Relaxed surfaces of Mg2NiZn3 (R-3m)

Miller indices refer to the conventional cell with roughly a = 5.1 Å, c = 12.4 Å. A slab's termination, or an adsorbate's site, needn't be the most stable one. Unless it was free, the lattice is the bulk crystal's, which may come from another functional.

A (10-11) slab with H added as an adsorbate (HMg4Ni2Zn6), relaxed in r2SCAN with the first 6 atoms held:
13
Lattice="5.0151 0 0 -2.4932 4.3515 0 0 0 21.0042" pbc="T T F"
Mg 1.289 2.159 6.019
Zn 3.719 0.751 6.362
Mg -1.236 3.623 6.963
Zn 0.014 1.445 8.49
Ni 2.522 1.445 8.49
Zn 1.275 3.621 8.49
Mg -1.174 3.587 10.008
Zn 1.333 2.134 10.544
Mg 3.759 0.728 11.209
Ni -0.025 2.921 12.378
Zn 1.258 0.727 12.664
Zn 2.517 2.899 12.664
H -0.866 3.409 13.609

A (10-11) slab with H added as an adsorbate (HMg4Ni2Zn6), relaxed in r2SCAN with the first 6 atoms held:
13
Lattice="5.0151 0 0 -2.4932 4.3515 0 0 0 21.0042" pbc="T T F"
Zn 1.261 0.705 5.84
Zn 2.537 2.907 5.84
Ni -0.033 2.926 6.167
Mg 3.745 0.736 7.435
Zn 1.275 2.167 7.962
Mg -1.194 3.598 8.49
Ni 2.514 1.449 9.941
Zn -0.006 1.443 10.089
Zn 1.267 3.639 10.089
Mg -1.232 3.62 11.461
Zn 3.726 0.747 12.206
Mg 1.339 2.131 12.489
H 2.803 1.282 13.47
